Relaxed structures from a DFT study of Gd in place of Hf at the 180° domain wall on (100) in polar orthorhombic (Pca21) Hf0.5Zr0.5O2

They can include metastable forms and reference structures, such as a clean host or a free molecule. Learned potentials proposed many of the starting structures, and made any amorphous part.

The defect with the wall at one place (GdHf31O128Zr32, charge -1), relaxed in r2SCAN+rVV10:
192
Lattice="5.0629 5.039 0 -5.0629 5.039 0 -0.0854 -0.0874 41.9046" pbc="T T T"
Hf -4.945 4.943 0.156
Hf 0.117 4.943 0.156
O -2.815 5.786 0.587
O 2.248 5.786 0.587
O -1.225 3.431 1.256
O -1.225 8.47 1.256
O 1.291 3.601 1.364
O 1.291 8.64 1.364
O -0.467 0.803 1.921
O -0.467 5.842 1.921
Zr -2.416 4.91 2.438
Zr 2.647 4.91 2.438
Hf 0.07 2.574 2.768
Hf 0.07 7.613 2.768
O -3.101 6.66 3.221
O 1.962 6.66 3.221
O -1.169 3.946 3.849
O 3.894 3.946 3.849
O -3.721 3.934 3.984
O 1.342 3.934 3.984
O -0.595 1.571 4.505
O -0.595 6.61 4.505
Zr -2.457 2.56 5.049
Zr -2.457 7.599 5.049
Hf 0.074 4.899 5.386
Hf 0.074 9.938 5.386
O -3.146 5.874 5.864
O 1.917 5.874 5.864
O -1.186 3.529 6.446
O -1.186 8.568 6.446
O 1.329 3.533 6.604
O 1.329 8.572 6.604
O -0.614 0.86 7.119
O -0.614 5.899 7.119
Zr -2.467 4.907 7.674
Zr 2.596 4.907 7.673
Hf 0.06 2.564 8.006
Hf 0.06 7.603 8.006
O -3.164 6.627 8.488
O 1.899 6.627 8.488
O -1.198 3.932 9.059
O 3.865 3.932 9.058
O -3.745 3.93 9.222
O 1.318 3.93 9.222
O -0.628 1.56 9.732
O -0.628 6.599 9.733
Zr -2.48 2.554 10.297
Zr -2.48 7.593 10.297
Hf 0.049 4.898 10.627
Hf 0.049 9.937 10.627
O -3.177 5.872 11.106
O 1.886 5.872 11.106
O -1.209 3.528 11.675
O -1.208 8.567 11.673
O 1.306 3.53 11.839
O 1.306 8.568 11.839
O -0.641 0.861 12.348
O -0.641 5.899 12.349
Zr -2.491 4.902 12.92
Zr 2.572 4.903 12.92
Hf 0.039 7.597 13.249
Hf 0.039 2.559 13.25
O -3.187 6.625 13.721
O 1.876 6.624 13.723
O -1.219 3.927 14.294
O 3.844 3.926 14.288
O -3.767 3.926 14.454
O 1.296 3.926 14.458
O -0.649 1.554 14.965
O -0.648 6.592 14.968
Zr -2.501 2.551 15.543
Zr 2.562 2.551 15.542
Hf 0.031 4.895 15.876
Hf 0.031 9.933 15.871
O -3.19 5.862 16.336
O 1.87 5.865 16.337
O -1.228 3.524 16.915
O -1.226 8.564 16.899
O 1.286 3.523 17.073
O 1.285 8.556 17.067
O -0.65 0.863 17.585
O -0.652 5.893 17.597
Zr -2.511 4.897 18.161
Zr 2.56 4.894 18.161
Hf 0.024 2.558 18.503
Hf 0.028 7.588 18.5
O -3.191 6.631 18.949
O 1.872 6.619 18.96
O -1.237 3.93 19.544
O 3.839 3.92 19.498
O -3.781 3.943 19.654
O 1.287 3.936 19.688
O -0.645 1.565 20.227
O -0.61 6.616 20.268
Zr -2.541 2.555 20.783
Zr 2.556 2.577 20.776
Hf -4.995 4.919 21.11
Hf 0.009 4.853 21.142
O -3.11 5.866 21.557
O 1.852 5.874 21.634
O -1.302 8.699 22.083
O -1.262 3.431 22.174
O 1.31 8.597 22.216
O 1.255 3.467 22.298
O -0.41 0.777 22.949
O -0.569 5.624 22.929
Zr -2.516 4.899 23.398
Zr 2.58 4.908 23.413
Hf 0.007 2.601 23.742
Gd 0.004 7.572 23.701
O -2.692 6.793 24.124
O 2.448 6.753 24.164
O -1.306 3.848 24.913
O 1.191 4.131 24.859
O -3.81 4.19 24.947
O 3.704 3.928 24.977
O 0.268 1.718 25.6
O 0.368 6.716 25.733
Zr -2.704 2.584 26.037
Zr 2.355 2.596 26.018
Hf -0.128 4.916 26.369
Hf 4.94 4.921 26.364
O -2.058 5.863 26.808
O 3.006 5.871 26.862
O 1.131 3.531 27.46
O 1.131 8.57 27.499
O -1.391 3.56 27.603
O -1.388 8.592 27.603
O 0.527 0.865 28.148
O 0.495 5.854 28.207
Zr -2.666 4.925 28.636
Zr 2.397 4.924 28.641
Hf -0.132 2.588 28.979
Hf -0.129 7.618 28.975
O -1.992 6.656 29.487
O 3.083 6.651 29.499
O 1.131 3.939 30.076
O -3.931 3.953 30.077
O -1.389 3.957 30.225
O 3.676 3.952 30.226
O 0.54 1.586 30.759
O 0.543 6.633 30.771
Zr -2.658 2.573 31.262
Zr 2.404 2.569 31.26
Hf -0.12 4.912 31.598
Hf -0.121 9.949 31.598
O -1.968 5.884 32.12
O 3.094 5.886 32.122
O 1.134 3.547 32.687
O 1.134 8.587 32.69
O -1.382 3.537 32.841
O -1.383 8.576 32.842
O 0.555 0.87 33.376
O 0.552 5.906 33.38
Zr -2.65 4.921 33.883
Zr 2.412 4.921 33.883
Hf -0.118 2.58 34.22
Hf -0.118 7.619 34.221
O -1.963 6.645 34.739
O 3.1 6.644 34.74
O -3.924 3.942 35.303
O 1.139 3.941 35.303
O -1.378 3.955 35.454
O 3.685 3.955 35.454
O 0.554 1.581 36
O 0.554 6.621 36.001
Zr -2.648 2.569 36.503
Zr 2.414 2.569 36.503
Hf -0.113 4.907 36.844
Hf -0.113 9.946 36.844
O -1.966 5.875 37.353
O 3.097 5.876 37.353
O 1.143 3.548 37.923
O 1.143 8.587 37.923
O -1.379 3.521 38.047
O -1.379 8.559 38.047
O 0.52 0.84 38.645
O 0.52 5.879 38.645
Zr -2.625 4.907 39.119
Zr 2.438 4.907 39.119
Hf -0.142 2.577 39.456
Hf -0.142 7.616 39.456
O -2.1 6.71 39.929
O 2.963 6.71 39.929
O -3.847 3.857 40.544
O 1.216 3.857 40.543
O -1.304 4.069 40.642
O 3.759 4.069 40.642
O 0.196 1.667 41.281
O 0.196 6.706 41.281
Zr -2.639 2.526 41.735
Zr 2.424 2.526 41.735

The defect with the wall at one place (GdHf31O128Zr32, charge -1), relaxed in r2SCAN+rVV10:
192
Lattice="5.0629 5.039 0 -5.0629 5.039 0 -0.0854 -0.0874 41.9046" pbc="T T T"
Hf -4.947 4.937 0.155
Hf 0.116 4.937 0.155
O -2.816 5.782 0.587
O 2.247 5.782 0.586
O -1.225 3.426 1.255
O -1.225 8.465 1.255
O 1.291 3.596 1.363
O 1.291 8.635 1.363
O -0.467 0.798 1.921
O -0.467 5.837 1.921
Zr -2.414 4.905 2.438
Zr 2.649 4.905 2.438
Hf 0.073 2.57 2.768
Hf 0.072 7.609 2.768
O -3.098 6.655 3.221
O 1.965 6.655 3.221
O -1.166 3.942 3.849
O 3.897 3.942 3.849
O -3.718 3.93 3.984
O 1.345 3.93 3.984
O -0.591 1.567 4.505
O -0.591 6.606 4.505
Zr -2.452 2.556 5.049
Zr -2.452 7.595 5.049
Hf 0.079 4.896 5.387
Hf 0.079 9.935 5.387
O -3.141 5.87 5.865
O 1.922 5.87 5.865
O -1.18 3.525 6.446
O -1.18 8.564 6.445
O 1.336 3.53 6.604
O 1.336 8.569 6.604
O -0.606 0.858 7.119
O -0.606 5.896 7.119
Zr -2.459 4.904 7.674
Zr 2.604 4.904 7.674
Hf 0.068 2.561 8.007
Hf 0.068 7.6 8.007
O -3.155 6.625 8.489
O 1.907 6.625 8.489
O -1.189 3.929 9.059
O 3.874 3.929 9.058
O -3.735 3.927 9.223
O 1.327 3.927 9.223
O -0.619 1.558 9.734
O -0.618 6.596 9.734
Zr -2.469 2.552 10.298
Zr -2.469 7.591 10.298
Hf 0.061 4.896 10.629
Hf 0.061 9.935 10.629
O -3.165 5.87 11.108
O 1.898 5.87 11.108
O -1.196 3.526 11.675
O -1.196 8.566 11.673
O 1.319 3.529 11.842
O 1.319 8.567 11.841
O -0.628 0.86 12.349
O -0.628 5.898 12.35
Zr -2.477 4.901 12.922
Zr 2.586 4.901 12.922
Hf 0.054 2.557 13.252
Hf 0.054 7.595 13.251
O -3.172 6.622 13.724
O 1.891 6.622 13.726
O -1.203 3.926 14.295
O 3.86 3.925 14.289
O -3.75 3.924 14.458
O 1.312 3.924 14.461
O -0.634 1.552 14.966
O -0.633 6.59 14.967
Zr -2.483 2.551 15.546
Zr -2.483 7.589 15.545
Hf 0.048 4.895 15.877
Hf 0.049 9.934 15.873
O -3.175 5.865 16.341
O 1.885 5.868 16.342
O -1.208 3.524 16.917
O -1.207 8.565 16.901
O 1.306 3.526 17.081
O 1.306 8.561 17.074
O -0.636 0.866 17.583
O -0.639 5.897 17.591
Zr -2.49 4.898 18.167
Zr 2.58 4.897 18.166
Hf 0.044 2.556 18.504
Hf 0.047 7.587 18.502
O -3.181 6.624 18.956
O 1.885 6.616 18.969
O -1.213 3.932 19.547
O 3.861 3.923 19.5
O -3.76 3.938 19.674
O 1.31 3.928 19.702
O -0.645 1.552 20.213
O -0.619 6.598 20.238
Zr -2.508 2.555 20.792
Zr 2.58 2.571 20.783
Hf -4.991 4.919 21.114
Hf 0.033 4.86 21.146
O -3.17 5.913 21.591
O 1.841 5.904 21.648
O -1.254 8.655 22.089
O -1.202 3.415 22.181
O 1.359 8.633 22.243
O 1.302 3.525 22.34
O -0.531 0.809 22.921
O -0.683 5.718 22.85
Zr -2.49 4.881 23.41
Zr 2.616 4.891 23.433
Gd 0.049 7.562 23.727
Hf 0.066 2.56 23.768
O -3.066 6.682 24.218
O 2.131 6.652 24.262
O -1.199 3.913 24.839
O 1.294 3.972 24.945
O 3.807 4.001 24.926
O -3.71 4.004 25.003
O -0.434 1.65 25.633
O -0.565 6.621 25.747
Zr -2.461 2.565 26.04
Zr -2.495 7.589 26.053
Hf -4.99 4.878 26.376
Hf 0.097 4.872 26.39
O 2.22 5.743 26.788
O -2.916 5.754 26.81
O -1.304 3.672 27.536
O 1.212 8.364 27.545
O 1.215 3.324 27.555
O -1.313 8.676 27.556
O 0.144 0.714 28.285
O 0.238 5.739 28.299
Zr -2.724 4.894 28.658
Zr 2.372 4.9 28.662
Hf -0.146 2.565 28.992
Hf -0.137 7.587 28.978
O -2.106 6.679 29.425
O 2.94 6.706 29.429
O -3.94 3.967 30.103
O 1.134 3.965 30.11
O -1.391 3.927 30.22
O 3.673 3.919 30.225
O 0.492 1.609 30.78
O 0.485 6.654 30.794
Zr -2.682 2.568 31.264
Zr 2.387 2.566 31.26
Hf -0.135 4.902 31.596
Hf 4.925 4.901 31.598
O -2.002 5.866 32.097
O 3.062 5.868 32.094
O 1.123 3.534 32.696
O 1.121 8.577 32.696
O -1.395 3.532 32.84
O -1.395 8.571 32.841
O 0.531 0.857 33.378
O 0.532 5.894 33.381
Zr -2.664 4.914 33.88
Zr 2.398 4.913 33.88
Hf -0.129 2.575 34.219
Hf -0.129 7.613 34.22
O -1.979 6.64 34.731
O 3.084 6.64 34.73
O -3.933 3.937 35.304
O 1.13 3.937 35.305
O -1.387 3.949 35.452
O 3.676 3.949 35.452
O 0.543 1.578 35.999
O 0.542 6.617 36
Zr -2.657 2.563 36.501
Zr 2.406 2.563 36.501
Hf -0.12 4.9 36.843
Hf -0.12 9.939 36.843
O -1.974 5.87 37.349
O 3.089 5.87 37.349
O 1.137 3.542 37.922
O 1.137 8.581 37.922
O -1.385 3.515 38.045
O -1.385 8.554 38.045
O 0.514 0.834 38.643
O 0.514 5.873 38.643
Zr -2.63 4.902 39.118
Zr 2.433 4.902 39.118
Hf -0.146 2.571 39.454
Hf -0.146 7.61 39.454
O -2.103 6.705 39.928
O 2.96 6.705 39.928
O -3.85 3.852 40.542
O 1.213 3.852 40.542
O -1.306 4.063 40.64
O 3.756 4.064 40.64
O 0.194 1.661 41.279
O 0.194 6.7 41.279
Zr -2.64 2.521 41.735
Zr 2.422 2.521 41.735

The defect with the wall at one place (GdHf31O128Zr32, charge -1), relaxed in r2SCAN+rVV10:
192
Lattice="5.0629 5.039 0 -5.0629 5.039 0 -0.0854 -0.0874 41.9046" pbc="T T T"
Hf -4.95 4.938 0.155
Hf 0.113 4.938 0.155
O -2.818 5.784 0.586
O 2.245 5.784 0.586
O -1.227 3.428 1.255
O -1.227 8.467 1.255
O 1.29 3.598 1.363
O 1.29 8.637 1.363
O -0.468 0.8 1.922
O -0.468 5.839 1.922
Zr -2.416 4.908 2.438
Zr 2.647 4.908 2.438
Hf 0.072 2.572 2.768
Hf 0.072 7.611 2.768
O -3.099 6.658 3.222
O 1.964 6.658 3.222
O -1.166 3.946 3.849
O 3.897 3.946 3.849
O -3.718 3.933 3.984
O 1.345 3.933 3.984
O -0.591 1.571 4.506
O -0.591 6.61 4.506
Zr -2.451 2.561 5.049
Zr -2.451 7.6 5.049
Hf 0.08 4.9 5.387
Hf 0.08 9.939 5.387
O -3.14 5.875 5.866
O 1.923 5.875 5.865
O -1.179 3.53 6.446
O -1.179 8.569 6.446
O 1.337 3.535 6.605
O 1.337 8.574 6.605
O -0.605 0.863 7.12
O -0.605 5.902 7.12
Zr -2.457 4.91 7.675
Zr 2.606 4.91 7.675
Hf 0.07 2.566 8.007
Hf 0.07 7.605 8.007
O -3.153 6.63 8.49
O 1.91 6.63 8.49
O -1.186 3.936 9.059
O 3.877 3.936 9.058
O -3.733 3.934 9.223
O 1.33 3.934 9.223
O -0.616 1.564 9.734
O -0.616 6.603 9.735
Zr -2.466 2.559 10.299
Zr -2.466 7.598 10.299
Hf 0.064 4.903 10.629
Hf 0.064 9.942 10.629
O -3.161 5.878 11.109
O 1.901 5.878 11.109
O -1.191 3.534 11.676
O -1.191 8.573 11.674
O 1.324 3.537 11.843
O 1.324 8.575 11.842
O -0.623 0.869 12.35
O -0.623 5.907 12.351
Zr -2.472 4.91 12.923
Zr 2.591 4.91 12.922
Hf 0.059 2.566 13.253
Hf 0.059 7.604 13.252
O -3.167 6.631 13.726
O 1.896 6.631 13.727
O -1.197 3.936 14.295
O 3.866 3.934 14.289
O -3.744 3.933 14.46
O 1.318 3.933 14.463
O -0.63 1.561 14.966
O -0.628 6.599 14.968
Zr -2.477 2.561 15.547
Zr -2.476 7.599 15.546
Hf 0.054 4.905 15.878
Hf 0.055 9.944 15.874
O -3.17 5.876 16.342
O 1.89 5.879 16.345
O -1.201 3.535 16.917
O -1.2 8.576 16.901
O 1.313 3.538 17.083
O 1.314 8.573 17.076
O -0.631 0.878 17.582
O -0.635 5.909 17.589
Zr -2.483 4.91 18.168
Zr 2.587 4.909 18.168
Hf 0.051 2.567 18.505
Hf 0.054 7.598 18.503
O -3.177 6.633 18.959
O 1.889 6.626 18.973
O -1.204 3.944 19.546
O 3.869 3.936 19.5
O -3.751 3.948 19.679
O 1.319 3.938 19.707
O -0.645 1.562 20.21
O -0.618 6.606 20.232
Zr -2.499 2.568 20.796
Zr 2.589 2.582 20.786
Hf -4.986 4.932 21.115
Hf 0.04 4.873 21.147
O -3.177 5.936 21.599
O 1.838 5.926 21.658
O -1.244 8.664 22.09
O -1.191 3.431 22.178
O -3.69 3.616 22.253
O 1.311 3.543 22.351
O -0.696 5.752 22.832
O -0.546 0.828 22.907
Zr -2.479 4.901 23.416
Zr 2.62 4.904 23.436
Gd 0.062 7.579 23.729
Hf 0.069 2.566 23.771
O -3.097 6.672 24.242
O 2.112 6.636 24.293
O -1.186 3.93 24.827
O 3.823 4.034 24.93
O -3.686 3.999 25.043
O 1.305 3.964 24.975
O -0.497 1.632 25.6
O -0.66 6.584 25.668
Zr -2.439 2.576 26.055
Zr 2.587 2.575 26.061
Hf -4.991 4.898 26.402
Hf 0.068 4.894 26.402
O -3.13 5.875 26.925
O 1.935 5.86 26.893
O -1.204 3.566 27.491
O -1.209 8.59 27.514
O 1.311 3.512 27.604
O 1.311 8.55 27.605
O -0.528 0.825 28.256
O -0.499 5.837 28.295
Zr -2.483 4.931 28.672
Zr 2.575 4.926 28.668
Hf 0.086 2.591 29.003
Hf 0.083 7.628 28.999
O -2.867 6.784 29.417
O 2.196 6.781 29.41
O -1.303 3.812 30.164
O 3.759 3.822 30.167
O -3.848 4.154 30.17
O 1.216 4.151 30.172
O 0.192 1.718 30.894
O 0.198 6.764 30.904
Zr -2.705 2.58 31.283
Zr 2.362 2.585 31.286
Hf -0.141 4.916 31.606
Hf 4.922 4.913 31.608
O -2.113 5.821 32.04
O 2.948 5.821 32.043
O 1.127 3.507 32.724
O 1.128 8.546 32.726
O -1.39 3.551 32.838
O -1.39 8.59 32.84
O 0.489 0.826 33.404
O 0.487 5.862 33.406
Zr -2.677 4.907 33.883
Zr 2.384 4.908 33.884
Hf -0.138 2.573 34.22
Hf -0.138 7.611 34.221
O -2.004 6.648 34.71
O 3.058 6.648 34.711
O -3.94 3.938 35.314
O 1.123 3.937 35.314
O -1.394 3.944 35.452
O 3.669 3.944 35.453
O 0.526 1.581 36.004
O 0.527 6.619 36.004
Zr -2.666 2.562 36.501
Zr 2.397 2.561 36.5
Hf -0.127 4.897 36.844
Hf -0.127 9.936 36.843
O -1.986 5.865 37.343
O 3.077 5.866 37.343
O 1.132 3.539 37.925
O 1.132 8.578 37.926
O -1.39 3.513 38.045
O -1.391 8.552 38.045
O 0.506 0.831 38.644
O 0.505 5.87 38.644
Zr -2.636 4.901 39.117
Zr 2.427 4.901 39.117
Hf -0.151 2.57 39.455
Hf -0.151 7.609 39.455
O -2.109 6.704 39.926
O 2.954 6.704 39.926
O -3.854 3.852 40.544
O 1.209 3.852 40.543
O -1.311 4.063 40.64
O 3.752 4.063 40.64
O 0.187 1.662 41.28
O 0.188 6.701 41.28
Zr -2.642 2.523 41.734
Zr 2.42 2.523 41.734
